Relaxed structures from a DFT study of these cases:
- a 2-atom Mo cluster on bare NiAl(110)
- a single Mo adatom on bare NiAl(110)
- a 3-atom Mo cluster on bare NiAl(110)
- a 4-atom Mo cluster on bare NiAl(110)
- a 5-atom Mo cluster on bare NiAl(110)
- a 6-atom Mo cluster on bare NiAl(110)

They can include metastable forms and reference structures, such as a clean host or a free molecule. Learned potentials proposed many of the starting structures, and made any amorphous part.

A slab (Al32MoNi32, net moment 4.4 μB), relaxed in r2SCAN+rVV10 with the first 32 atoms held:
65
Lattice="11.4299 0 0 -5.7149 8.0822 0 0 0 24.6" pbc="T T F"
Al 1.429 0 2
Al 4.286 0 2
Al 7.144 0 2
Al 10.001 0 2
Ni 0 2.021 2
Ni 2.858 2.021 2
Ni 5.715 2.021 2
Ni 8.572 2.021 2
Al -1.429 4.041 2
Al 1.429 4.041 2
Al 4.286 4.041 2
Al 7.144 4.041 2
Ni -2.858 6.062 2
Ni 0 6.062 2
Ni 2.858 6.062 2
Ni 5.715 6.062 2
Ni 0 0 4.021
Ni 2.858 0 4.021
Ni 5.715 0 4.021
Ni 8.572 0 4.021
Al -1.429 2.021 4.021
Al 1.429 2.021 4.021
Al 4.286 2.021 4.021
Al 7.144 2.021 4.021
Ni -2.858 4.041 4.021
Ni 0 4.041 4.021
Ni 2.858 4.041 4.021
Ni 5.715 4.041 4.021
Al -4.286 6.062 4.021
Al -1.429 6.062 4.021
Al 1.429 6.062 4.021
Al 4.286 6.062 4.021
Al 1.446 0 6.026
Al 4.286 0 6.032
Al 7.127 0 6.026
Al 10.001 0 6.045
Ni 0.002 2.012 6.024
Ni 2.863 2.025 6.012
Ni 5.71 2.025 6.012
Ni 8.57 2.012 6.024
Al -1.429 4.037 6.038
Al 1.429 4.041 6.031
Al 4.286 4.046 6.038
Al 7.144 4.041 6.031
Ni -2.852 6.058 6.012
Ni -0.005 6.058 6.012
Ni 2.855 6.071 6.024
Ni 5.717 6.071 6.024
Ni 2.879 0 7.942
Ni 5.694 0 7.942
Ni 0.013 4.05 7.94
Ni 2.844 4.033 7.94
Ni 5.728 4.033 7.941
Ni 8.559 4.05 7.94
Ni 0.053 0 7.967
Ni 8.519 0.001 7.967
Al 1.435 2.022 8.134
Al 4.286 2.024 8.136
Al 7.137 2.023 8.134
Al -1.429 2.057 8.12
Al 4.286 6.026 8.12
Al -4.28 6.06 8.134
Al -1.429 6.059 8.136
Al 1.422 6.06 8.134
Mo 10.001 0.001 10.022

A slab (Al32MoNi32, net moment 3.5 μB), relaxed in RPBE with the first 32 atoms held:
65
Lattice="11.4299 0 0 -5.7149 8.0822 0 0 0 24.6" pbc="T T F"
Al 1.429 0 2
Al 4.286 0 2
Al 7.144 0 2
Al 10.001 0 2
Ni 0 2.021 2
Ni 2.858 2.021 2
Ni 5.715 2.021 2
Ni 8.572 2.021 2
Al -1.429 4.041 2
Al 1.429 4.041 2
Al 4.286 4.041 2
Al 7.144 4.041 2
Ni -2.858 6.062 2
Ni 0 6.062 2
Ni 2.858 6.062 2
Ni 5.715 6.062 2
Ni 0 0 4.021
Ni 2.858 0 4.021
Ni 5.715 0 4.021
Ni 8.572 0 4.021
Al -1.429 2.021 4.021
Al 1.429 2.021 4.021
Al 4.286 2.021 4.021
Al 7.144 2.021 4.021
Ni -2.858 4.041 4.021
Ni 0 4.041 4.021
Ni 2.858 4.041 4.021
Ni 5.715 4.041 4.021
Al -4.286 6.062 4.021
Al -1.429 6.062 4.021
Al 1.429 6.062 4.021
Al 4.286 6.062 4.021
Al 1.445 0 6.102
Al 4.286 0 6.11
Al 7.127 0 6.103
Al 10.001 0 6.133
Ni 0 2.011 6.102
Ni 2.864 2.026 6.076
Ni 5.709 2.026 6.076
Ni 8.572 2.011 6.102
Al -1.429 4.033 6.117
Al 1.429 4.041 6.109
Al 4.286 4.05 6.117
Al 7.144 4.041 6.109
Ni -2.851 6.057 6.076
Ni -0.006 6.057 6.076
Ni 2.857 6.072 6.102
Ni 5.715 6.072 6.102
Ni 0.075 0 8.142
Ni 2.882 0 8.093
Ni 5.69 0 8.093
Ni 8.498 0 8.142
Ni 0.012 4.048 8.093
Ni 2.846 4.035 8.093
Ni 5.727 4.035 8.093
Ni 8.561 4.048 8.093
Al 1.442 2.027 8.288
Al 4.286 2.026 8.292
Al 7.131 2.027 8.288
Al -1.429 2.054 8.292
Al 4.286 6.03 8.292
Al -4.273 6.056 8.288
Al -1.429 6.056 8.292
Al 1.416 6.056 8.288
Mo 10.001 0.002 10.155

A slab (Al32Mo2Ni32), relaxed in r2SCAN+rVV10 with the first 32 atoms held:
66
Lattice="11.4299 0 0 -5.7149 8.0822 0 0 0 24.6" pbc="T T F"
Al 1.429 0 2
Al 4.286 0 2
Al 7.144 0 2
Al 10.001 0 2
Ni 0 2.021 2
Ni 2.858 2.021 2
Ni 5.715 2.021 2
Ni 8.572 2.021 2
Al -1.429 4.041 2
Al 1.429 4.041 2
Al 4.286 4.041 2
Al 7.144 4.041 2
Ni -2.858 6.062 2
Ni 0 6.062 2
Ni 2.858 6.062 2
Ni 5.715 6.062 2
Ni 0 0 4.021
Ni 2.858 0 4.021
Ni 5.715 0 4.021
Ni 8.572 0 4.021
Al -1.429 2.021 4.021
Al 1.429 2.021 4.021
Al 4.286 2.021 4.021
Al 7.144 2.021 4.021
Ni -2.858 4.041 4.021
Ni 0 4.041 4.021
Ni 2.858 4.041 4.021
Ni 5.715 4.041 4.021
Al -4.286 6.062 4.021
Al -1.429 6.062 4.021
Al 1.429 6.062 4.021
Al 4.286 6.062 4.021
Al 1.432 0.001 6.048
Al 4.284 0.002 6.047
Al 7.133 0.003 6.027
Al 10.012 0.002 6.027
Ni 0 2.021 6.023
Ni 2.858 2.032 6.036
Ni 5.715 2.021 6.028
Ni 8.572 2.01 6.036
Al -1.432 4.041 6.048
Al 1.418 4.039 6.027
Al 4.297 4.039 6.027
Al 7.146 4.04 6.048
Ni -2.857 6.062 6.021
Ni -0.001 6.061 6.037
Ni 2.857 6.062 6.027
Ni 5.717 6.063 6.035
Ni 8.573 0.079 7.932
Ni 2.856 3.962 7.933
Ni -0.001 0.01 7.966
Ni 5.716 0.008 7.966
Ni 0.001 4.032 7.965
Ni 5.713 4.033 7.966
Ni -2.857 4.054 7.965
Ni -2.858 8.07 7.965
Al -1.424 2.049 8.149
Al 1.424 1.993 8.149
Al -4.279 6.061 8.148
Al -1.435 6.062 8.148
Al 1.408 6.062 8.1
Al 4.309 6.062 8.093
Al 4.293 1.994 8.15
Al 7.137 2.048 8.15
Mo 2.871 5.021 10.171
Mo 2.866 7.103 10.171

A slab (Al32Mo2Ni32, net moment 0.2 μB), relaxed in r2SCAN+rVV10 with the first 32 atoms held:
66
Lattice="11.4299 0 0 -5.7149 8.0822 0 0 0 24.6" pbc="T T F"
Al 1.429 0 2
Al 4.286 0 2
Al 7.144 0 2
Al 10.001 0 2
Ni 0 2.021 2
Ni 2.858 2.021 2
Ni 5.715 2.021 2
Ni 8.572 2.021 2
Al -1.429 4.041 2
Al 1.429 4.041 2
Al 4.286 4.041 2
Al 7.144 4.041 2
Ni -2.858 6.062 2
Ni 0 6.062 2
Ni 2.858 6.062 2
Ni 5.715 6.062 2
Ni 0 0 4.021
Ni 2.858 0 4.021
Ni 5.715 0 4.021
Ni 8.572 0 4.021
Al -1.429 2.021 4.021
Al 1.429 2.021 4.021
Al 4.286 2.021 4.021
Al 7.144 2.021 4.021
Ni -2.858 4.041 4.021
Ni 0 4.041 4.021
Ni 2.858 4.041 4.021
Ni 5.715 4.041 4.021
Al -4.286 6.062 4.021
Al -1.429 6.062 4.021
Al 1.429 6.062 4.021
Al 4.286 6.062 4.021
Al 4.309 0 6.035
Al 7.148 0.014 6.024
Al 9.958 0.015 6.004
Ni -0.007 2 6.037
Ni 5.731 2.034 6.01
Ni 8.559 2.052 6.019
Al 1.438 4.016 6.025
Al 4.276 4.041 6.017
Al 7.152 4.055 6.05
Ni -2.862 6.075 6.006
Ni 0.034 6.052 5.993
Ni 2.85 6.057 6.004
Ni 5.687 6.079 6.011
Al 1.44 0.006 6.113
Ni 2.876 1.991 6.055
Al -1.433 4.045 6.058
Ni 8.535 0.027 7.945
Ni 0.054 4.026 7.939
Ni 2.858 4.043 7.941
Ni 5.664 4.031 7.918
Ni 5.784 0.027 7.953
Ni 11.231 0.005 7.976
Ni -2.858 4.138 8.039
Al 7.038 6.032 8.032
Al -1.319 6.056 8.022
Ni 3.068 0.074 8.094
Al 1.445 2.013 8.129
Al -1.462 2.074 8.139
Al 4.332 2.065 8.143
Al 7.16 2.067 8.145
Al 1.454 6.065 8.135
Al 4.236 6.053 8.149
Mo -4.405 7.915 9.938
Mo -2.868 6.531 10.105

A slab (Al32Mo2Ni32, net moment 0.2 μB), relaxed in r2SCAN+rVV10 with the first 32 atoms held:
66
Lattice="11.4299 0 0 -5.7149 8.0822 0 0 0 24.6" pbc="T T F"
Al 1.429 0 2
Al 4.286 0 2
Al 7.144 0 2
Al 10.001 0 2
Ni 0 2.021 2
Ni 2.858 2.021 2
Ni 5.715 2.021 2
Ni 8.572 2.021 2
Al -1.429 4.041 2
Al 1.429 4.041 2
Al 4.286 4.041 2
Al 7.144 4.041 2
Ni -2.858 6.062 2
Ni 0 6.062 2
Ni 2.858 6.062 2
Ni 5.715 6.062 2
Ni 0 0 4.021
Ni 2.858 0 4.021
Ni 5.715 0 4.021
Ni 8.572 0 4.021
Al -1.429 2.021 4.021
Al 1.429 2.021 4.021
Al 4.286 2.021 4.021
Al 7.144 2.021 4.021
Ni -2.858 4.041 4.021
Ni 0 4.041 4.021
Ni 2.858 4.041 4.021
Ni 5.715 4.041 4.021
Al -4.286 6.062 4.021
Al -1.429 6.062 4.021
Al 1.429 6.062 4.021
Al 4.286 6.062 4.021
Al 1.451 0.001 6.033
Ni -0.005 2.008 6.005
Ni 2.892 2.03 5.993
Ni 5.707 2.026 6.003
Ni 8.544 2.002 6.012
Al -1.421 4.027 6.049
Al 7.133 4.041 6.017
Al 4.296 4.068 6.025
Ni -2.842 6.05 6.008
Ni -0.014 6.03 6.019
Ni 2.849 6.083 6.036
Al -1.424 8.068 6.024
Al 1.385 8.068 6.005
Al 1.425 4.038 6.057
Ni 5.733 6.091 6.053
Al 4.299 8.077 6.112
Ni 5.715 4.039 7.941
Ni 2.911 4.056 7.938
Ni 8.521 4.051 7.917
Ni -0.038 8.056 7.944
Al 1.536 2.027 8.019
Al 9.899 2.051 8.033
Ni 0.001 3.946 8.036
Ni -2.79 8.056 7.951
Ni 2.661 8.078 7.972
Al 4.311 2.018 8.134
Al 7.093 2.029 8.147
Al -4.241 6.017 8.139
Al -1.413 6.016 8.142
Al 1.396 6.011 8.136
Al 4.301 6.068 8.127
Ni -5.507 8.007 8.089
Mo 9.881 0.163 9.937
Mo -0.005 1.539 10.105

A slab (Al32Mo2Ni32, net moment 0.2 μB), relaxed in r2SCAN+rVV10 with the first 32 atoms held:
66
Lattice="11.4299 0 0 -5.7149 8.0822 0 0 0 24.6" pbc="T T F"
Al 1.429 0 2
Al 4.286 0 2
Al 7.144 0 2
Al 10.001 0 2
Ni 0 2.021 2
Ni 2.858 2.021 2
Ni 5.715 2.021 2
Ni 8.572 2.021 2
Al -1.429 4.041 2
Al 1.429 4.041 2
Al 4.286 4.041 2
Al 7.144 4.041 2
Ni -2.858 6.062 2
Ni 0 6.062 2
Ni 2.858 6.062 2
Ni 5.715 6.062 2
Ni 0 0 4.021
Ni 2.858 0 4.021
Ni 5.715 0 4.021
Ni 8.572 0 4.021
Al -1.429 2.021 4.021
Al 1.429 2.021 4.021
Al 4.286 2.021 4.021
Al 7.144 2.021 4.021
Ni -2.858 4.041 4.021
Ni 0 4.041 4.021
Ni 2.858 4.041 4.021
Ni 5.715 4.041 4.021
Al -4.286 6.062 4.021
Al -1.429 6.062 4.021
Al 1.429 6.062 4.021
Al 4.286 6.062 4.021
Al 4.309 0.001 6.036
Ni -0.029 2.003 6.01
Ni 2.853 2.008 6.006
Ni 5.75 2.031 5.992
Ni 8.565 2.026 6.003
Al -1.44 4.042 6.016
Al 1.437 4.027 6.049
Al 7.154 4.068 6.025
Ni 0.016 6.048 6.01
Ni 2.844 6.029 6.019
Ni 5.708 6.083 6.039
Al 1.434 8.069 6.024
Al 4.243 8.068 6.004
Al 4.282 4.038 6.059
Ni -2.839 6.092 6.055
Al -4.274 8.077 6.116
Ni -2.857 4.039 7.942
Ni -0.054 4.052 7.917
Ni 5.771 4.057 7.94
Ni 2.819 8.055 7.945
Al 4.399 2.026 8.022
Al 1.319 2.053 8.028
Ni 2.857 3.942 8.041
Ni 0.072 8.056 7.953
Ni 5.513 8.077 7.975
Al 7.17 2.018 8.135
Al 9.95 2.029 8.15
Al -1.382 6.018 8.144
Al 1.445 6.014 8.145
Al 4.252 6.007 8.139
Al -4.268 6.072 8.132
Ni -2.641 8.01 8.099
Mo 1.31 0.176 9.935
Mo 2.842 1.565 10.102

A slab (Al32Mo2Ni32, net moment 0.1 μB), relaxed in RPBE with the first 32 atoms held:
66
Lattice="11.4299 0 0 -5.7149 8.0822 0 0 0 24.6" pbc="T T F"
Al 1.429 0 2
Al 4.286 0 2
Al 7.144 0 2
Al 10.001 0 2
Ni 0 2.021 2
Ni 2.858 2.021 2
Ni 5.715 2.021 2
Ni 8.572 2.021 2
Al -1.429 4.041 2
Al 1.429 4.041 2
Al 4.286 4.041 2
Al 7.144 4.041 2
Ni -2.858 6.062 2
Ni 0 6.062 2
Ni 2.858 6.062 2
Ni 5.715 6.062 2
Ni 0 0 4.021
Ni 2.858 0 4.021
Ni 5.715 0 4.021
Ni 8.572 0 4.021
Al -1.429 2.021 4.021
Al 1.429 2.021 4.021
Al 4.286 2.021 4.021
Al 7.144 2.021 4.021
Ni -2.858 4.041 4.021
Ni 0 4.041 4.021
Ni 2.858 4.041 4.021
Ni 5.715 4.041 4.021
Al -4.286 6.062 4.021
Al -1.429 6.062 4.021
Al 1.429 6.062 4.021
Al 4.286 6.062 4.021
Al 4.3 0.003 6.133
Ni -0.02 2.006 6.078
Ni 2.856 2.018 6.058
Ni 5.74 2.033 6.057
Ni 8.564 2.03 6.068
Al -1.437 4.043 6.099
Al 1.437 4.033 6.13
Al 4.283 4.045 6.146
Al 7.151 4.069 6.106
Ni 2.844 6.038 6.08
Ni -2.842 6.09 6.132
Ni 0.014 6.052 6.07
Ni 5.712 6.087 6.111
Al 1.431 8.073 6.106
Al 4.247 8.073 6.086
Al -4.269 8.078 6.185
Ni 11.245 0 8.125
Ni -2.862 4.05 8.095
Ni -0.042 4.048 8.072
Ni 5.774 4.067 8.099
Ni 0.074 8.06 8.112
Ni 2.82 8.062 8.097
Al 1.335 2.031 8.153
Al 4.391 2.031 8.161
Ni 2.85 3.95 8.216
Al 7.17 2.025 8.291
Al 9.949 2.035 8.307
Al -1.375 6.018 8.288
Al 1.449 6.019 8.3
Al 4.248 6.012 8.289
Al -4.271 6.094 8.296
Ni -2.644 8.017 8.309
Mo 1.304 0.235 10.159
Mo 2.819 1.644 10.299

A slab (Al32Mo3Ni32), relaxed in r2SCAN+rVV10 with the first 32 atoms held:
67
Lattice="11.4299 0 0 -5.7149 8.0822 0 0 0 24.6" pbc="T T F"
Al 1.429 0 2
Al 4.286 0 2
Al 7.144 0 2
Al 10.001 0 2
Ni 0 2.021 2
Ni 2.858 2.021 2
Ni 5.715 2.021 2
Ni 8.572 2.021 2
Al -1.429 4.041 2
Al 1.429 4.041 2
Al 4.286 4.041 2
Al 7.144 4.041 2
Ni -2.858 6.062 2
Ni 0 6.062 2
Ni 2.858 6.062 2
Ni 5.715 6.062 2
Ni 0 0 4.021
Ni 2.858 0 4.021
Ni 5.715 0 4.021
Ni 8.572 0 4.021
Al -1.429 2.021 4.021
Al 1.429 2.021 4.021
Al 4.286 2.021 4.021
Al 7.144 2.021 4.021
Ni -2.858 4.041 4.021
Ni 0 4.041 4.021
Ni 2.858 4.041 4.021
Ni 5.715 4.041 4.021
Al -4.286 6.062 4.021
Al -1.429 6.062 4.021
Al 1.429 6.062 4.021
Al 4.286 6.062 4.021
Al 7.14 0.008 6.044
Al 10.005 0.008 6.044
Ni 0.006 2.018 6.027
Ni 2.858 2.018 6.029
Ni 5.709 2.018 6.027
Ni 8.572 2.005 6.035
Al 1.417 4.035 6.019
Al 4.298 4.035 6.018
Ni -2.857 6.041 6.023
Ni -0.021 6.053 6.001
Ni 2.857 6.06 5.993
Ni 5.737 6.054 6.001
Al -4.278 8.076 6.038
Al -1.437 8.075 6.038
Al -1.427 4.023 6.062
Al 7.142 4.023 6.062
Ni 2.859 3.894 7.938
Ni 0.036 0.007 7.954
Ni 5.68 0.006 7.954
Ni 0.053 4.025 8.039
Ni 5.661 4.026 8.038
Ni 8.572 4.029 7.963
Al 1.372 6.099 7.988
Al 4.344 6.1 7.988
Ni -2.858 8.047 7.962
Ni 2.857 8.05 8.038
Al 7.143 2.014 8.149
Al 10 2.012 8.148
Al -1.431 6.04 8.143
Al 7.145 6.04 8.142
Al 1.425 1.962 8.169
Al 4.29 1.961 8.169
Mo 1.704 4.485 10.081
Mo 4.013 4.487 10.081
Mo 2.859 6.52 10.163

A slab (Al32Mo3Ni32, net moment 1.6 μB), relaxed in r2SCAN+rVV10 with the first 32 atoms held:
67
Lattice="11.4299 0 0 -5.7149 8.0822 0 0 0 24.6" pbc="T T F"
Al 1.429 0 2
Al 4.286 0 2
Al 7.144 0 2
Al 10.001 0 2
Ni 0 2.021 2
Ni 2.858 2.021 2
Ni 5.715 2.021 2
Ni 8.572 2.021 2
Al -1.429 4.041 2
Al 1.429 4.041 2
Al 4.286 4.041 2
Al 7.144 4.041 2
Ni -2.858 6.062 2
Ni 0 6.062 2
Ni 2.858 6.062 2
Ni 5.715 6.062 2
Ni 0 0 4.021
Ni 2.858 0 4.021
Ni 5.715 0 4.021
Ni 8.572 0 4.021
Al -1.429 2.021 4.021
Al 1.429 2.021 4.021
Al 4.286 2.021 4.021
Al 7.144 2.021 4.021
Ni -2.858 4.041 4.021
Ni 0 4.041 4.021
Ni 2.858 4.041 4.021
Ni 5.715 4.041 4.021
Al -4.286 6.062 4.021
Al -1.429 6.062 4.021
Al 1.429 6.062 4.021
Al 4.286 6.062 4.021
Al 1.446 0 6.021
Al 4.268 0 6.02
Al 7.143 0 6.048
Al 10.002 0 6.048
Ni 0.004 2.009 6.023
Ni 2.857 2.027 6.018
Ni 5.711 2.009 6.023
Ni 8.572 2.016 6.039
Al -1.424 4.038 6.027
Al 1.425 4.045 6.027
Al 4.291 4.045 6.027
Al 7.139 4.038 6.027
Ni -2.857 6.056 6.018
Ni -0.004 6.073 6.023
Ni 2.857 6.067 6.039
Ni 5.719 6.073 6.023
Ni 0 4.041 7.937
Ni 2.857 4.02 7.927
Ni 5.715 4.041 7.938
Ni -2.857 4.063 7.927
Ni 0.083 0 7.966
Ni 2.858 0 7.951
Ni 5.631 0 7.966
Al 1.431 2.027 8.148
Al 4.284 2.027 8.148
Al -1.422 2.074 8.127
Al 7.137 2.075 8.128
Al 1.422 6.008 8.128
Al 4.293 6.008 8.127
Al -1.431 6.055 8.148
Al 7.146 6.055 8.148
Ni 2.857 8.081 8.054
Mo 7.075 0.003 10.018
Mo 10.068 0.002 10.02
Mo 8.576 0.015 11.627

A slab (Al32Mo3Ni32, net moment 0.6 μB), relaxed in r2SCAN+rVV10 with the first 32 atoms held:
67
Lattice="11.4299 0 0 -5.7149 8.0822 0 0 0 24.6" pbc="T T F"
Al 1.429 0 2
Al 4.286 0 2
Al 7.144 0 2
Al 10.001 0 2
Ni 0 2.021 2
Ni 2.858 2.021 2
Ni 5.715 2.021 2
Ni 8.572 2.021 2
Al -1.429 4.041 2
Al 1.429 4.041 2
Al 4.286 4.041 2
Al 7.144 4.041 2
Ni -2.858 6.062 2
Ni 0 6.062 2
Ni 2.858 6.062 2
Ni 5.715 6.062 2
Ni 0 0 4.021
Ni 2.858 0 4.021
Ni 5.715 0 4.021
Ni 8.572 0 4.021
Al -1.429 2.021 4.021
Al 1.429 2.021 4.021
Al 4.286 2.021 4.021
Al 7.144 2.021 4.021
Ni -2.858 4.041 4.021
Ni 0 4.041 4.021
Ni 2.858 4.041 4.021
Ni 5.715 4.041 4.021
Al -4.286 6.062 4.021
Al -1.429 6.062 4.021
Al 1.429 6.062 4.021
Al 4.286 6.062 4.021
Al 1.419 0.001 6.026
Al 10.012 0.003 6.044
Ni 0.011 2.037 6.012
Ni 2.846 2.025 6.012
Ni 5.686 2.011 6.01
Ni 8.575 2.03 6.05
Al -1.424 4.048 6.035
Al 4.286 4.04 6.021
Al 7.146 4.028 6.037
Al 1.432 4.056 6.02
Ni 5.726 6.048 6.027
Ni -2.869 6.051 6.023
Ni 0.004 6.081 6.031
Ni 2.873 6.075 6.036
Al -1.458 8.075 6.009
Al 7.164 0.001 6.13
Ni 2.816 0.011 7.941
Ni 2.857 4.026 7.919
Ni 0.03 4.058 7.935
Ni 5.501 0.023 8.008
Ni -2.851 4.07 7.993
Ni 5.721 4.064 7.987
Ni -5.672 8.078 7.963
Al -1.37 2.034 8.087
Al 1.438 2.031 8.135
Al 4.262 2.058 8.143
Al 1.464 6.03 8.105
Al -1.437 6.051 8.146
Mo 7.12 1.951 8.152
Al 4.338 6.002 8.156
Al -4.272 6.098 8.156
Ni 3.085 7.957 8.152
Al 7.03 3.892 9.995
Mo 1.297 8.011 9.951
Mo 8.377 1.614 10.151

A slab (Al32Mo3Ni32), relaxed in RPBE with the first 32 atoms held:
67
Lattice="11.4299 0 0 -5.7149 8.0822 0 0 0 24.6" pbc="T T F"
Al 1.429 0 2
Al 4.286 0 2
Al 7.144 0 2
Al 10.001 0 2
Ni 0 2.021 2
Ni 2.858 2.021 2
Ni 5.715 2.021 2
Ni 8.572 2.021 2
Al -1.429 4.041 2
Al 1.429 4.041 2
Al 4.286 4.041 2
Al 7.144 4.041 2
Ni -2.858 6.062 2
Ni 0 6.062 2
Ni 2.858 6.062 2
Ni 5.715 6.062 2
Ni 0 0 4.021
Ni 2.858 0 4.021
Ni 5.715 0 4.021
Ni 8.572 0 4.021
Al -1.429 2.021 4.021
Al 1.429 2.021 4.021
Al 4.286 2.021 4.021
Al 7.144 2.021 4.021
Ni -2.858 4.041 4.021
Ni 0 4.041 4.021
Ni 2.858 4.041 4.021
Ni 5.715 4.041 4.021
Al -4.286 6.062 4.021
Al -1.429 6.062 4.021
Al 1.429 6.062 4.021
Al 4.286 6.062 4.021
Al 7.141 0.004 6.124
Al 10.004 0.004 6.124
Ni 0.004 2.016 6.091
Ni 2.858 2.021 6.103
Ni 5.711 2.016 6.091
Ni 8.572 2.004 6.098
Al -1.43 4.024 6.14
Al 1.415 4.032 6.098
Al 4.3 4.033 6.098
Al 7.145 4.024 6.14
Ni -2.857 6.045 6.085
Ni -0.017 6.054 6.069
Ni 2.857 6.054 6.069
Ni 5.732 6.054 6.069
Al -4.279 8.077 6.119
Al -1.436 8.077 6.119
Ni 0.032 0.004 8.107
Ni 5.683 0.004 8.107
Ni 2.858 3.906 8.082
Ni 8.572 4.031 8.115
Al 1.379 6.088 8.139
Al 4.337 6.088 8.138
Ni -2.857 8.049 8.115
Ni 0.035 4.022 8.196
Ni 5.68 4.022 8.195
Ni 2.857 8.057 8.198
Al 1.422 1.965 8.328
Al 4.293 1.965 8.328
Al 7.147 2.011 8.297
Al 9.997 2.011 8.296
Al -1.432 6.041 8.295
Al 7.147 6.041 8.295
Mo 1.694 4.476 10.287
Mo 4.022 4.476 10.286
Mo 2.859 6.528 10.363

A slab (Al32Mo3Ni32, net moment 1.4 μB), relaxed in RPBE with the first 32 atoms held:
67
Lattice="11.4299 0 0 -5.7149 8.0822 0 0 0 24.6" pbc="T T F"
Al 1.429 0 2
Al 4.286 0 2
Al 7.144 0 2
Al 10.001 0 2
Ni 0 2.021 2
Ni 2.858 2.021 2
Ni 5.715 2.021 2
Ni 8.572 2.021 2
Al -1.429 4.041 2
Al 1.429 4.041 2
Al 4.286 4.041 2
Al 7.144 4.041 2
Ni -2.858 6.062 2
Ni 0 6.062 2
Ni 2.858 6.062 2
Ni 5.715 6.062 2
Ni 0 0 4.021
Ni 2.858 0 4.021
Ni 5.715 0 4.021
Ni 8.572 0 4.021
Al -1.429 2.021 4.021
Al 1.429 2.021 4.021
Al 4.286 2.021 4.021
Al 7.144 2.021 4.021
Ni -2.858 4.041 4.021
Ni 0 4.041 4.021
Ni 2.858 4.041 4.021
Ni 5.715 4.041 4.021
Al -4.286 6.062 4.021
Al -1.429 6.062 4.021
Al 1.429 6.062 4.021
Al 4.286 6.062 4.021
Al 1.444 0 6.098
Al 4.27 0 6.097
Al 7.149 0 6.132
Al 9.996 0 6.132
Ni 0.001 2.01 6.092
Ni 2.857 2.028 6.08
Ni 5.714 2.01 6.092
Ni 8.572 2.019 6.114
Al -1.424 4.037 6.102
Al 1.424 4.046 6.102
Al 4.291 4.046 6.102
Al 7.139 4.037 6.102
Ni -2.857 6.055 6.08
Ni -0.001 6.073 6.092
Ni 2.857 6.064 6.114
Ni 5.716 6.073 6.092
Ni 0.085 0 8.114
Ni 2.858 0 8.101
Ni 5.63 0 8.114
Ni 0 4.041 8.082
Ni 2.857 4.025 8.068
Ni 5.715 4.042 8.083
Ni -2.857 4.058 8.068
Ni 2.857 8.081 8.241
Al 1.434 2.03 8.302
Al 4.281 2.031 8.302
Al -1.419 2.068 8.296
Al 7.134 2.068 8.297
Al 1.419 6.015 8.296
Al 4.296 6.015 8.295
Al -4.281 6.052 8.302
Al -1.434 6.052 8.302
Mo 7.084 0.003 10.228
Mo 10.059 0.003 10.23
Mo 8.574 0.021 11.866

A slab (Al32Mo4Ni32, net moment 0.2 μB), relaxed in r2SCAN+rVV10 with the first 32 atoms held:
68
Lattice="11.4299 0 0 -5.7149 8.0822 0 0 0 24.6" pbc="T T F"
Al 1.429 0 2
Al 4.286 0 2
Al 7.144 0 2
Al 10.001 0 2
Ni 0 2.021 2
Ni 2.858 2.021 2
Ni 5.715 2.021 2
Ni 8.572 2.021 2
Al -1.429 4.041 2
Al 1.429 4.041 2
Al 4.286 4.041 2
Al 7.144 4.041 2
Ni -2.858 6.062 2
Ni 0 6.062 2
Ni 2.858 6.062 2
Ni 5.715 6.062 2
Ni 0 0 4.021
Ni 2.858 0 4.021
Ni 5.715 0 4.021
Ni 8.572 0 4.021
Al -1.429 2.021 4.021
Al 1.429 2.021 4.021
Al 4.286 2.021 4.021
Al 7.144 2.021 4.021
Ni -2.858 4.041 4.021
Ni 0 4.041 4.021
Ni 2.858 4.041 4.021
Ni 5.715 4.041 4.021
Al -4.286 6.062 4.021
Al -1.429 6.062 4.021
Al 1.429 6.062 4.021
Al 4.286 6.062 4.021
Ni -0.05 2.021 5.989
Ni 2.94 2.018 6.023
Ni 8.545 2.02 6.034
Al 1.398 4.044 6.033
Al 4.338 4.058 5.985
Al 7.135 4.051 6.049
Ni -2.861 6.072 6.03
Ni 2.853 6.052 6.03
Ni 5.721 6.086 6.047
Al -4.316 8.079 6.035
Al -1.379 8.064 5.985
Al 1.419 8.07 6.048
Ni 5.703 2.02 6.052
Al -1.436 4.046 6.083
Ni 0.005 6.037 6.054
Al 4.28 8.079 6.086
Ni 2.952 4.099 7.844
Ni -2.763 8.026 7.845
Al 1.445 2.02 7.867
Ni 5.68 0.011 7.969
Ni 5.674 4.03 7.969
Ni 8.508 4.041 7.975
Ni 2.795 8.08 7.976
Ni -0.017 0.04 8.145
Al 9.904 2.021 8.109
Ni -0.015 3.996 8.138
Al 7.082 2.021 8.159
Al -1.435 6.021 8.161
Al 1.411 6.063 8.175
Al 4.282 6.101 8.156
Al 7.132 6.059 8.17
Al 4.191 2.019 8.607
Mo 2.04 0.531 10.019
Mo 2.049 3.505 10.017
Mo 0.215 2.01 10.197
Mo 3.139 2.025 11.345
